Relaxed crystal structures

TiGeO4 (I41md), relaxed in r2SCAN:
{"group": "I4_1md", "cell": {"a": 6.351, "c": 5.877}, "sites": [["Ti", "4a", 0, 0, 0], ["Ge", "4a", 0, 0, 0.5032], ["O", "8b", 0, 0.3059, 0.9927], ["O", "8b", 0, 0.3044, 0.5085]]}
